Relaxed structures from a DFT study of the aqueous cleavage of the Si-N bond of Si(NH2)3-N(SiH3)2 (a cluster model of silicon nitride) by water (helped by H2SO4); 3 further explicit waters, its parts already together

They can include metastable forms and fragments. Learned potentials proposed many of the starting structures.

The reactants' complex (22 H, 4 N, 8 O, 1 S and 3 Si atoms, singlet), relaxed in B3LYP-D4 in a continuum of water:
38
pbc="F F F"
N 1.232 -0.771 -0.122
Si -0.162 -1.1 0.986
N -0.913 -2.553 0.63
N -1.29 0.201 0.469
N 0.288 -0.958 2.609
Si -0.486 -1.994 3.815
Si 1.389 0.271 3.232
O -0.266 2.745 0.149
O -1.699 -2.515 -2.28
S -1.264 -1.236 -2.878
O 0.215 -1.067 -2.656
O -1.562 -1.165 -4.314
O -1.964 -0.11 -2.158
O 1.287 1.451 -3.146
O -1.231 2.49 -2.455
O 2.216 1.8 -0.637
H 2.012 -1.42 0.047
H 0.907 -0.939 -1.118
H -0.546 -3.436 0.982
H -1.344 -2.674 -0.295
H -1.627 0.059 -0.53
H -0.875 1.178 0.471
H 0.099 -1.595 5.117
H -0.193 -3.419 3.545
H -1.951 -1.778 3.83
H 0.684 1.118 4.221
H 2.551 -0.375 3.884
H 1.835 1.093 2.088
H 0.471 1.988 -3.048
H -0.653 2.822 -0.753
H 0.952 0.528 -3.048
H -2.126 0.228 1.066
H 1.64 0.198 -0.131
H 0.682 2.548 -0.02
H -1.877 3.004 -2.96
H -1.578 1.561 -2.425
H 3.136 2.09 -0.559
H 2.012 1.731 -1.61

The products' complex (22 H, 4 N, 8 O, 1 S and 3 Si atoms, singlet), relaxed in B3LYP-D4 in a continuum of water:
38
pbc="F F F"
N 1.306 0.827 1.386
Si 0.939 -0.975 1.519
N 2.622 -1.367 0.646
N -0.722 -0.521 2.411
N -0.305 -0.1 -2.901
Si -0.83 -1.585 -3.596
Si 1.243 0.653 -2.952
O -2.444 -1.417 -0.06
O -2.201 3.44 -0.536
S -1.693 2.091 -0.245
O -2.403 1.076 -1.08
O -0.23 2.01 -0.533
O -1.911 1.753 1.2
O -0.165 2.642 3.131
O 0.18 -1.65 0.247
O 1.54 -1.754 2.842
H 0.99 1.397 2.198
H 2.294 1.059 1.237
H 2.717 -2.378 0.504
H 2.697 -0.938 -0.285
H -1.335 -1.339 2.497
H -0.587 -0.163 3.364
H -2.292 -1.52 -3.856
H -0.105 -1.813 -4.871
H -0.592 -2.777 -2.734
H 2.041 0.501 -1.706
H 1.158 2.103 -3.257
H 2.006 -0.014 -4.041
H -2.502 -0.51 -0.464
H 0.124 3.558 3.002
H -0.86 2.492 2.447
H 3.448 -1.073 1.181
H 0.77 1.251 0.572
H -2.836 -2.019 -0.709
H 0.993 -1.864 3.633
H -0.812 -1.612 0.139
H -0.973 0.324 -2.242
H -1.269 0.213 1.91

An intermediate (22 H, 4 N, 8 O, 1 S and 3 Si atoms, singlet), relaxed in B3LYP-D4 in a continuum of water:
38
pbc="F F F"
N 2.356 0.743 -1.006
Si 0.546 0.015 -0.869
N -0.097 1.88 -0.983
N -1.296 -0.546 -0.597
N 1.16 -1.679 -0.695
Si 1.709 -2.289 0.828
Si 1.124 -2.68 -2.107
O -2.601 1.902 1.83
O 0.185 2.429 1.813
S 1.002 1.22 2.036
O 0.655 0.543 3.284
O 0.618 0.205 0.93
O 2.43 1.505 1.895
O -3.076 1.828 -0.849
O -1.85 -0.726 2.47
O 0.458 -0.088 -2.58
H 2.985 0.009 -1.342
H 2.727 1.06 -0.1
H 0.423 2.419 -1.68
H -1.084 1.941 -1.264
H -1.445 -0.82 0.383
H -2.02 0.161 -0.803
H 0.636 -2.464 1.841
H 2.295 -3.639 0.608
H 2.786 -1.467 1.435
H -0.231 -2.794 -2.713
H 1.503 -4.062 -1.702
H 2.084 -2.29 -3.172
H -1.671 2.214 1.848
H -2.516 0.955 2.082
H -4.002 1.628 -1.051
H -0.035 2.388 -0.088
H -3.018 1.889 0.14
H -0.37 0.16 -3.013
H -2.313 -1.245 3.144
H -1.001 -0.465 2.882
H 2.455 1.523 -1.662
H -1.512 -1.365 -1.172

An intermediate (22 H, 4 N, 8 O, 1 S and 3 Si atoms, singlet), relaxed in B3LYP-D4 in a continuum of water:
38
pbc="F F F"
N 2.086 -0.182 -0.356
Si 0.69 0.586 0.212
N 1.216 2.19 -0.768
N -0.911 0.629 -0.752
N 0.529 1.333 1.765
Si 1.252 0.564 3.164
Si -0.36 2.801 2.081
O 0.124 -1.067 0.859
O -0.38 -2.703 -1.051
S -0.054 -2.486 -2.515
O -0.429 -1.07 -2.85
O -0.866 -3.416 -3.315
O 1.387 -2.686 -2.729
O -2.98 -2.394 -0.256
O -2.178 -1.159 2.004
O 1.227 1.046 -3.456
H 2.758 0.239 -0.989
H 2.291 -1.158 -0.172
H 2.125 2.539 -0.445
H 0.574 2.989 -0.734
H -0.822 -0.026 -1.577
H -1.71 0.292 -0.203
H 1.568 1.641 4.136
H 0.329 -0.393 3.823
H 2.493 -0.144 2.781
H 0.543 3.963 2.282
H -1.238 3.08 0.918
H -1.184 2.63 3.302
H -0.741 -1.093 1.4
H 0.013 -1.769 0.123
H -3.413 -3.26 -0.203
H 1.319 1.944 -1.775
H -2.072 -2.577 -0.604
H 2.112 0.759 -3.724
H -2.609 -1.669 1.268
H -2.229 -1.727 2.788
H 0.725 0.211 -3.302
H -1.187 1.541 -1.131

An intermediate (22 H, 4 N, 8 O, 1 S and 3 Si atoms, singlet), relaxed in B3LYP-D4 in a continuum of water:
38
pbc="F F F"
N -1.341 0.055 1.677
Si -0.741 0.568 -0.127
N 0.092 0.966 -1.881
N 0.359 1.66 0.587
N -2.31 1.195 -0.604
Si -2.628 2.876 -0.309
Si -3.454 0.115 -1.338
O -0.627 -1.068 -0.436
O 1.149 -2.094 -2.242
S 2.518 -1.858 -1.76
O 2.745 -2.814 -0.522
O 2.66 -0.478 -1.265
O 3.547 -2.242 -2.706
O 0.824 -2.751 1.179
O 3.355 0.209 1.338
O 1.337 -0.727 2.929
H -1.761 0.832 2.194
H -2.043 -0.689 1.648
H -0.382 0.506 -2.663
H 0.089 1.968 -2.095
H 0.472 1.773 1.589
H 1.067 2.174 0.073
H -3.996 3.197 -0.781
H -1.663 3.749 -1.027
H -2.538 3.202 1.138
H -2.901 -0.5 -2.574
H -4.678 0.871 -1.692
H -3.831 -0.991 -0.42
H 0.133 -2.258 0.68
H -0.113 -1.388 -1.211
H 1.074 0.653 -1.898
H -0.554 -0.293 2.247
H 1.055 -2.125 1.91
H 1.979 -2.766 0.174
H 4.204 -0.218 1.526
H 3.132 -0.062 0.418
H 2.099 -0.348 2.42
H 1.671 -0.894 3.823

An intermediate (22 H, 4 N, 8 O, 1 S and 3 Si atoms, singlet), relaxed in B3LYP-D4 in a continuum of water:
38
pbc="F F F"
N -0.264 0.261 1.248
Si 0.336 -1.315 0.491
N 1.777 -1.281 1.836
N -0.258 -2.761 1.14
N -1.084 -1.254 -0.897
Si -0.647 -2.277 -2.34
Si -2.803 -1.45 -0.369
O -0.32 3.926 1.052
O 1.98 2.236 -1.269
S 2.721 2.02 0.001
O 1.756 2.141 1.15
O 3.803 3.002 0.151
O 3.274 0.628 0.025
O -2.129 2.072 0.03
O -0.466 1.318 -2.011
O 1.418 -1.085 -0.72
H -0.551 0.115 2.224
H -1.052 0.77 0.793
H 2.428 -0.501 1.665
H 1.466 -1.211 2.812
H -0.962 -0.284 -1.278
H 0.183 -3.234 1.924
H -1.937 -2.694 -2.94
H 0.093 -3.463 -1.876
H 0.114 -1.454 -3.294
H -2.961 -0.814 0.953
H -3.662 -0.812 -1.387
H -3.054 -2.904 -0.293
H 0.473 3.336 1.102
H -0.444 4.259 1.953
H -1.679 1.921 -0.831
H 2.344 -2.134 1.773
H -1.6 2.798 0.437
H -0.495 1.394 -2.976
H 2.217 -0.518 -0.531
H 0.438 1.625 -1.738
H 0.513 0.974 1.271
H -0.966 -3.352 0.717
